Relaxed structures from a DFT study of Ge on Si's site at the Frank partial of interstitial type in Si (Fd-3m)

They can include metastable forms and reference structures, such as a clean host or a free molecule. Learned potentials proposed many of the starting structures, and made any amorphous part.

The defect in the dipole's cell (GeSi623, charge +2), relaxed in r2SCAN:
624
Lattice="20.0514 -20.3168 -0.0005 20.2121 20.3168 -0.0013 0 0 15.3992" pbc="T T T"
Si 25.358 -12.386 0.024
Si 18.645 -9.757 0.019
Si 14.113 -9.167 0.003
Si 20.893 -9.007 0.04
Si 14.132 -6.775 0.042
Si 25.558 6.785 0.04
Si 18.797 9.016 0.038
Si 25.577 9.177 0.001
Si 21.045 9.766 0.016
Si 14.334 12.397 0.02
Si 25.37 -10.041 0.06
Si 27.658 -9.513 0.102
Si 27.651 -7.128 0.118
Si 20.918 -6.656 0.079
Si 29.919 -6.547 0.129
Si 23.197 -5.968 0.1
Si 16.366 -5.9 0.067
Si 23.239 -3.592 0.139
Si 16.38 -3.52 0.118
Si 11.799 -2.817 0.12
Si 18.657 -2.739 0.128
Si 21.032 2.749 0.127
Si 27.888 2.825 0.116
Si 23.31 3.53 0.116
Si 16.45 3.602 0.139
Si 23.324 5.91 0.065
Si 16.493 5.978 0.099
Si 9.773 6.563 0.132
Si 18.772 6.665 0.078
Si 12.041 7.141 0.119
Si 12.034 9.526 0.102
Si 14.322 10.052 0.058
Si 29.934 -4.145 0.173
Si 25.524 -2.883 0.166
Si 18.707 -0.367 0.191
Si 20.982 0.377 0.19
Si 14.164 2.894 0.167
Si 9.758 4.162 0.178
Si 25.506 -0.461 0.278
Si 14.175 0.473 0.278
Si 11.915 -0.298 0.423
Si 27.763 0.307 0.421
Si 8.304 -1.345 1.47
Si 31.403 1.371 1.501
Si 6.017 -1.137 1.595
Si 33.684 1.15 1.599
Si 19.752 -19.146 1.749
Si 35.852 -1.95 1.735
Si 33.744 -1.115 1.652
Si 5.962 1.127 1.663
Si 3.852 1.961 1.738
Si 37.817 1.98 1.727
Si 22.091 18.347 1.729
Si 19.942 19.158 1.744
Si 17.56 -15.995 1.834
Si 6.383 -4.773 1.838
Si 8.502 -3.642 1.838
Si 31.187 3.665 1.842
Si 33.307 4.786 1.837
Si 19.936 15.21 1.85
Si 22.131 16.005 1.832
Si 24.117 -16.054 1.872
Si 19.756 -15.201 1.854
Si 13.08 -13.204 1.868
Si 26.44 -13.244 1.948
Si 19.751 -12.869 1.898
Si 15.262 -12.231 1.887
Si 21.987 -12.139 1.921
Si 15.271 -9.874 1.925
Si 10.805 -9.579 1.89
Si 17.498 -9.017 1.947
Si 10.855 -7.198 1.887
Si 33.329 -4.736 1.898
Si 35.628 -4.252 1.866
Si 6.364 4.744 1.902
Si 28.834 7.208 1.884
Si 22.192 9.027 1.944
Si 28.884 9.589 1.889
Si 24.419 9.884 1.922
Si 17.705 12.149 1.917
Si 24.429 12.241 1.884
Si 19.941 12.879 1.894
Si 26.611 13.217 1.864
Si 13.254 13.254 1.946
Si 28.737 -10.434 2.03
Si 22.006 -9.804 1.962
Si 24.283 -9.177 1.987
Si 30.997 -7.486 2.039
Si 24.304 -6.814 2.022
Si 17.516 -6.656 1.988
Si 26.585 -6.195 2.046
Si 12.976 -6.035 1.97
Si 19.777 -5.88 2.007
Si 12.966 -3.598 2.035
Si 19.809 -3.517 2.049
Si 15.226 -2.738 2.05
Si 24.463 2.748 2.048
Si 19.88 3.527 2.048
Si 26.722 3.608 2.031
Si 19.913 5.89 2.006
Si 26.714 6.045 1.968
Si 13.106 6.208 2.047
Si 22.174 6.665 1.986
Si 15.388 6.824 2.021
Si 8.695 7.5 2.042
Si 15.408 9.188 1.985
Si 17.685 9.814 1.96
Si 10.955 10.447 2.03
Si 26.62 -3.788 2.081
Si 28.899 -3.141 2.133
Si 22.096 -2.787 2.067
Si 22.118 -0.41 2.124
Si 17.568 0.42 2.123
Si 17.593 2.796 2.067
Si 10.791 3.155 2.137
Si 13.071 3.8 2.083
Si 15.302 -0.342 2.176
Si 24.382 0.353 2.176
Si 28.809 -0.703 2.418
Si 10.88 0.717 2.422
Si 8.831 -0.075 3.333
Si 30.859 0.085 3.34
Si 5.039 -1.928 3.542
Si 34.662 1.938 3.544
Si 32.534 -1.582 3.567
Si 2.883 -1.158 3.644
Si 36.815 1.171 3.645
Si 7.162 1.594 3.581
Si 20.766 -18.339 3.677
Si 36.849 -1.145 3.658
Si 2.852 1.157 3.664
Si 18.935 18.348 3.676
Si 20.831 -15.996 3.774
Si 23.049 -15.256 3.799
Si 16.466 -15.229 3.765
Si 16.428 -12.907 3.808
Si 23.076 -12.941 3.843
Si 18.641 -12.097 3.826
Si 11.953 -10.233 3.817
Si 9.707 -6.546 3.802
Si 5.182 -4.219 3.753
Si 9.729 -4.153 3.786
Si 32.251 -3.871 3.817
Si 7.442 3.884 3.823
Si 29.959 4.17 3.788
Si 34.509 4.229 3.753
Si 29.982 6.56 3.802
Si 32.118 7.718 3.795
Si 27.737 10.245 3.814
Si 21.05 12.107 3.823
Si 27.784 12.611 3.793
Si 23.263 12.916 3.805
Si 16.616 12.952 3.839
Si 23.225 15.238 3.763
Si 16.643 15.267 3.794
Si 18.863 16.006 3.771
Si 25.358 -12.386 3.873
Si 25.37 -10.041 3.91
Si 18.646 -9.756 3.868
Si 14.113 -9.167 3.853
Si 20.894 -9.007 3.89
Si 14.132 -6.774 3.892
Si 20.919 -6.656 3.929
Si 23.198 -5.967 3.95
Si 16.366 -5.9 3.917
Si 23.324 5.91 3.915
Si 16.493 5.978 3.949
Si 18.772 6.666 3.927
Si 25.558 6.785 3.889
Si 18.797 9.016 3.888
Si 25.577 9.177 3.85
Si 21.045 9.766 3.866
Si 14.322 10.051 3.909
Si 14.334 12.396 3.871
Si 27.658 -9.513 3.952
Si 27.651 -7.128 3.967
Si 29.919 -6.549 3.979
Si 29.934 -4.148 4.023
Si 23.24 -3.591 3.989
Si 16.379 -3.519 3.967
Si 25.526 -2.882 4.015
Si 11.799 -2.817 3.969
Si 18.657 -2.739 3.978
Si 18.706 -0.367 4.041
Si 20.98 0.377 4.041
Si 21.032 2.749 3.977
Si 27.89 2.829 3.966
Si 14.164 2.894 4.017
Si 23.31 3.53 3.965
Si 16.45 3.602 3.989
Si 9.758 4.162 4.028
Si 9.773 6.563 3.982
Si 12.041 7.141 3.969
Si 12.034 9.526 3.951
Si 25.515 -0.461 4.126
Si 14.175 0.473 4.128
Si 11.915 -0.298 4.273
Si 27.775 0.309 4.27
Si 8.305 -1.345 5.319
Si 31.39 1.356 5.321
Si 6.018 -1.137 5.444
Si 33.677 1.149 5.445
Si 33.736 -1.115 5.496
Si 5.962 1.127 5.513
Si 19.755 -19.146 5.6
Si 35.846 -1.95 5.582
Si 3.853 1.961 5.587
Si 37.821 1.98 5.579
Si 22.092 18.346 5.58
Si 19.944 19.158 5.595
Si 24.117 -16.054 5.721
Si 17.561 -15.994 5.684
Si 19.756 -15.2 5.704
Si 13.079 -13.207 5.717
Si 19.752 -12.869 5.748
Si 15.262 -12.232 5.737
Si 10.805 -9.578 5.74
Si 10.855 -7.197 5.737
Si 6.384 -4.773 5.687
Si 33.328 -4.732 5.745
Si 35.627 -4.251 5.715
Si 8.502 -3.642 5.687
Si 31.186 3.653 5.687
Si 33.305 4.782 5.686
Si 28.833 7.212 5.735
Si 28.883 9.591 5.74
Si 24.429 12.241 5.734
Si 19.941 12.878 5.744
Si 26.611 13.218 5.713
Si 19.936 15.21 5.7
Si 22.132 16.005 5.682
Si 26.44 -13.244 5.798
Si 21.987 -12.139 5.771
Si 15.271 -9.874 5.775
Si 22.007 -9.804 5.812
Si 24.283 -9.177 5.837
Si 17.498 -9.017 5.796
Si 17.516 -6.656 5.838
Si 12.976 -6.035 5.82
Si 6.364 4.744 5.752
Si 26.714 6.046 5.818
Si 22.174 6.665 5.835
Si 22.192 9.027 5.794
Si 15.408 9.187 5.836
Si 17.685 9.814 5.81
Si 24.419 9.884 5.772
Si 17.705 12.149 5.767
Si 13.253 13.257 5.794
Si 28.737 -10.434 5.88
Si 30.997 -7.487 5.889
Si 24.304 -6.814 5.871
Si 26.585 -6.196 5.896
Si 19.777 -5.88 5.857
Si 26.62 -3.788 5.93
Si 12.966 -3.598 5.885
Si 19.809 -3.517 5.898
Si 22.097 -2.786 5.916
Si 15.225 -2.738 5.899
Si 24.464 2.749 5.897
Si 17.592 2.796 5.917
Si 19.88 3.527 5.897
Si 26.723 3.609 5.881
Si 13.071 3.8 5.933
Si 19.913 5.89 5.856
Si 13.106 6.207 5.897
Si 15.388 6.824 5.871
Si 8.696 7.5 5.892
Si 10.956 10.447 5.88
Si 28.899 -3.143 5.983
Si 22.121 -0.41 5.972
Si 15.302 -0.342 6.026
Si 17.567 0.42 5.973
Si 24.387 0.353 6.024
Si 10.791 3.155 5.987
Si 28.81 -0.705 6.269
Si 10.88 0.717 6.272
Si 8.83 -0.075 7.183
Si 30.862 0.085 7.181
Si 5.041 -1.929 7.392
Si 32.535 -1.583 7.416
Si 7.162 1.594 7.431
Si 34.657 1.938 7.39
Si 20.769 -18.339 7.527
Si 2.886 -1.159 7.494
Si 36.845 -1.145 7.505
Si 2.855 1.157 7.514
Si 36.811 1.171 7.493
Si 18.932 18.349 7.524
Si 20.832 -15.996 7.624
Si 23.05 -15.256 7.649
Si 16.465 -15.229 7.614
Si 5.182 -4.22 7.603
Si 9.729 -4.153 7.636
Si 29.961 4.166 7.634
Si 34.508 4.229 7.602
Si 29.983 6.558 7.65
Si 32.118 7.717 7.644
Si 27.784 12.612 7.643
Si 23.225 15.238 7.613
Si 16.643 15.267 7.643
Si 18.862 16.006 7.62
Si 16.428 -12.907 7.658
Si 23.077 -12.941 7.693
Si 25.359 -12.386 7.723
Si 18.641 -12.098 7.676
Si 11.953 -10.234 7.666
Si 18.645 -9.757 7.718
Si 14.113 -9.167 7.703
Si 20.894 -9.007 7.739
Si 14.132 -6.775 7.742
Si 9.706 -6.545 7.652
Si 32.25 -3.871 7.667
Si 7.442 3.884 7.673
Si 25.557 6.786 7.739
Si 18.797 9.016 7.737
Si 25.576 9.178 7.7
Si 21.045 9.766 7.716
Si 27.736 10.247 7.665
Si 21.051 12.106 7.673
Si 14.333 12.397 7.72
Si 23.263 12.916 7.654
Si 16.616 12.952 7.689
Si 25.37 -10.041 7.76
Si 27.658 -9.513 7.802
Si 27.651 -7.129 7.817
Si 20.918 -6.656 7.779
Si 29.919 -6.549 7.828
Si 23.197 -5.967 7.799
Si 16.366 -5.9 7.767
Si 23.24 -3.592 7.838
Si 16.379 -3.52 7.817
Si 11.799 -2.817 7.819
Si 18.657 -2.739 7.827
Si 21.032 2.749 7.826
Si 27.891 2.828 7.816
Si 23.309 3.53 7.815
Si 16.45 3.602 7.839
Si 23.324 5.91 7.764
Si 16.493 5.977 7.799
Si 9.773 6.563 7.832
Si 18.772 6.665 7.777
Si 12.041 7.141 7.818
Si 12.034 9.526 7.801
Si 14.322 10.052 7.758
Si 29.934 -4.148 7.873
Si 25.526 -2.882 7.864
Si 18.706 -0.367 7.89
Si 20.981 0.377 7.889
Si 14.164 2.894 7.867
Si 9.758 4.162 7.878
Si 25.515 -0.461 7.975
Si 14.175 0.473 7.978
Si 11.915 -0.298 8.123
Si 27.775 0.31 8.119
Si 8.305 -1.345 9.169
Si 31.39 1.356 9.164
Si 6.017 -1.138 9.295
Si 33.736 -1.115 9.346
Si 33.677 1.15 9.294
Si 19.756 -19.146 9.448
Si 35.846 -1.95 9.431
Si 5.962 1.127 9.363
Si 3.853 1.961 9.438
Si 37.822 1.98 9.425
Si 22.093 18.346 9.428
Si 19.945 19.158 9.442
Si 17.561 -15.995 9.533
Si 6.384 -4.773 9.538
Si 8.502 -3.642 9.537
Si 31.186 3.652 9.536
Si 33.305 4.782 9.535
Si 19.936 15.209 9.549
Si 22.132 16.004 9.531
Si 24.118 -16.054 9.571
Si 19.756 -15.2 9.553
Si 13.079 -13.208 9.567
Si 26.44 -13.244 9.648
Si 19.752 -12.869 9.597
Si 15.261 -12.232 9.586
Si 21.987 -12.139 9.62
Si 15.271 -9.875 9.625
Si 10.805 -9.578 9.589
Si 17.498 -9.018 9.646
Si 10.855 -7.198 9.587
Si 33.328 -4.732 9.595
Si 35.627 -4.252 9.565
Si 6.364 4.744 9.602
Si 28.833 7.211 9.583
Si 22.192 9.027 9.644
Si 28.883 9.591 9.589
Si 24.419 9.884 9.622
Si 17.705 12.149 9.616
Si 24.429 12.241 9.584
Si 19.941 12.878 9.593
Si 26.611 13.218 9.564
Si 13.253 13.256 9.644
Si 28.737 -10.434 9.73
Si 22.006 -9.804 9.662
Si 24.283 -9.178 9.686
Si 30.996 -7.487 9.738
Si 24.303 -6.814 9.721
Si 17.515 -6.656 9.688
Si 26.584 -6.196 9.745
Si 12.976 -6.035 9.67
Si 19.777 -5.881 9.707
Si 12.966 -3.598 9.734
Si 19.809 -3.517 9.748
Si 15.226 -2.738 9.749
Si 24.463 2.748 9.747
Si 19.88 3.527 9.747
Si 26.722 3.609 9.73
Si 19.913 5.89 9.705
Si 26.713 6.046 9.667
Si 13.106 6.207 9.747
Si 22.174 6.665 9.686
Si 15.388 6.824 9.721
Si 8.695 7.5 9.742
Si 15.408 9.187 9.685
Si 17.685 9.814 9.659
Si 10.956 10.447 9.729
Si 26.619 -3.789 9.78
Si 28.898 -3.143 9.832
Si 22.096 -2.787 9.766
Si 22.119 -0.411 9.821
Si 17.568 0.42 9.822
Si 17.593 2.796 9.767
Si 10.791 3.155 9.837
Si 13.071 3.8 9.783
Si 15.302 -0.342 9.875
Si 24.384 0.353 9.871
Si 28.809 -0.705 10.117
Si 10.88 0.717 10.121
Si 8.831 -0.076 11.033
Si 30.862 0.086 11.023
Si 5.04 -1.928 11.242
Si 34.663 1.937 11.237
Si 32.534 -1.583 11.265
Si 2.884 -1.159 11.344
Si 36.816 1.171 11.34
Si 7.162 1.594 11.281
Si 20.766 -18.34 11.377
Si 36.85 -1.145 11.352
Si 2.852 1.157 11.364
Si 18.936 18.348 11.372
Si 20.831 -15.997 11.474
Si 23.049 -15.256 11.499
Si 16.466 -15.23 11.464
Si 16.428 -12.907 11.508
Si 23.076 -12.942 11.543
Si 18.641 -12.098 11.526
Si 11.953 -10.234 11.516
Si 9.707 -6.546 11.501
Si 5.182 -4.22 11.453
Si 9.729 -4.153 11.486
Si 32.249 -3.872 11.516
Si 7.442 3.884 11.523
Si 29.96 4.168 11.482
Si 34.509 4.228 11.451
Si 29.982 6.559 11.498
Si 32.118 7.717 11.494
Si 27.737 10.245 11.515
Si 21.05 12.107 11.523
Si 27.784 12.611 11.494
Si 23.263 12.916 11.504
Si 16.616 12.952 11.538
Si 23.225 15.238 11.463
Si 16.643 15.267 11.493
Si 18.863 16.006 11.469
Si 25.358 -12.386 11.573
Si 25.37 -10.041 11.61
Si 18.645 -9.757 11.568
Si 14.113 -9.167 11.552
Si 20.894 -9.007 11.589
Si 14.132 -6.775 11.592
Si 20.918 -6.656 11.628
Si 23.197 -5.968 11.649
Si 16.366 -5.9 11.616
Si 23.324 5.91 11.614
Si 16.493 5.978 11.649
Si 18.772 6.665 11.627
Si 25.558 6.785 11.589
Si 18.797 9.016 11.587
Si 25.577 9.177 11.55
Si 21.045 9.766 11.565
Si 14.322 10.051 11.608
Si 14.334 12.396 11.569
Si 27.657 -9.514 11.651
Si 27.65 -7.129 11.667
Si 29.919 -6.55 11.678
Si 29.932 -4.15 11.721
Si 23.239 -3.592 11.688
Si 16.379 -3.52 11.667
Si 25.524 -2.884 11.714
Si 11.799 -2.817 11.669
Si 18.657 -2.739 11.677
Si 18.707 -0.367 11.74
Si 20.981 0.377 11.739
Si 21.032 2.749 11.676
Si 27.889 2.829 11.665
Si 14.164 2.894 11.717
Si 23.309 3.53 11.665
Si 16.45 3.602 11.689
Si 9.758 4.162 11.728
Si 9.773 6.563 11.681
Si 12.041 7.141 11.668
Si 12.034 9.526 11.651
Si 25.509 -0.462 11.823
Si 14.175 0.473 11.827
Si 11.915 -0.298 11.973
Si 27.766 0.309 11.962
Si 8.304 -1.345 13.019
Si 31.403 1.369 12.991
Si 6.017 -1.138 13.145
Si 33.682 1.148 13.138
Si 33.744 -1.117 13.189
Si 5.962 1.127 13.213
Si 19.753 -19.146 13.299
Si 35.853 -1.95 13.277
Si 3.853 1.961 13.287
Si 37.818 1.98 13.277
Si 22.091 18.346 13.279
Si 19.942 19.158 13.294
Si 24.117 -16.054 13.421
Si 17.56 -15.995 13.383
Si 19.756 -15.201 13.403
Si 13.08 -13.206 13.416
Si 19.751 -12.869 13.447
Si 15.262 -12.231 13.436
Si 10.805 -9.579 13.439
Si 10.855 -7.198 13.437
Si 6.383 -4.773 13.387
Si 33.329 -4.735 13.443
Si 35.628 -4.252 13.414
Si 8.502 -3.643 13.387
Si 31.188 3.657 13.382
Si 33.306 4.784 13.384
Si 28.834 7.208 13.434
Si 28.884 9.589 13.439
Si 24.429 12.241 13.434
Si 19.94 12.879 13.444
Si 26.611 13.217 13.413
Si 19.936 15.21 13.4
Si 22.131 16.005 13.381
Si 26.44 -13.244 13.498
Si 21.986 -12.14 13.47
Si 15.271 -9.874 13.475
Si 22.006 -9.805 13.511
Si 24.282 -9.179 13.536
Si 17.498 -9.017 13.496
Si 17.516 -6.656 13.538
Si 12.976 -6.035 13.52
Si 6.364 4.744 13.452
Si 26.714 6.045 13.517
Si 22.174 6.665 13.535
Si 22.192 9.027 13.494
Si 15.408 9.188 13.535
Si 17.685 9.814 13.509
Si 24.419 9.884 13.472
Si 17.705 12.149 13.467
Si 13.254 13.254 13.492
Si 28.737 -10.434 13.58
Si 30.997 -7.486 13.588
Si 24.301 -6.816 13.571
Si 26.582 -6.199 13.595
Si 19.777 -5.881 13.557
Si 26.615 -3.792 13.63
Si 12.966 -3.598 13.584
Si 19.809 -3.517 13.598
Si 22.096 -2.787 13.616
Si 15.226 -2.738 13.599
Si 24.463 2.748 13.597
Si 17.593 2.796 13.616
Si 19.88 3.527 13.597
Si 26.722 3.608 13.581
Si 13.071 3.8 13.632
Si 19.913 5.89 13.555
Si 13.106 6.207 13.597
Si 15.388 6.824 13.571
Si 8.696 7.5 13.591
Si 10.956 10.447 13.579
Si 28.893 -3.148 13.679
Si 22.12 -0.41 13.671
Si 15.302 -0.342 13.725
Si 17.568 0.42 13.672
Si 24.384 0.353 13.723
Si 10.791 3.155 13.687
Si 28.769 -0.717 13.961
Si 10.88 0.717 13.971
Si 8.83 -0.075 14.882
Ge 30.857 0.08 14.888
Si 5.04 -1.929 15.092
Si 32.57 -1.603 15.117
Si 7.162 1.594 15.131
Si 34.653 1.939 15.088
Si 20.766 -18.34 15.227
Si 2.884 -1.158 15.193
Si 36.844 -1.145 15.205
Si 2.852 1.157 15.214
Si 36.808 1.171 15.192
Si 18.931 18.35 15.224
Si 20.831 -15.997 15.324
Si 23.049 -15.256 15.349
Si 16.465 -15.23 15.314
Si 5.182 -4.22 15.302
Si 9.729 -4.153 15.336
Si 29.962 4.161 15.333
Si 34.507 4.23 15.301
Si 29.984 6.554 15.349
Si 32.118 7.716 15.343
Si 27.784 12.611 15.343
Si 23.225 15.238 15.312
Si 16.643 15.267 15.343
Si 18.862 16.007 15.32
Si 16.428 -12.907 15.357
Si 23.076 -12.941 15.392
Si 18.64 -12.098 15.376
Si 11.953 -10.235 15.366
Si 9.707 -6.546 15.351
Si 32.253 -3.882 15.367
Si 7.442 3.884 15.373
Si 27.737 10.245 15.364
Si 21.05 12.107 15.373
Si 23.263 12.916 15.354
Si 16.616 12.952 15.388
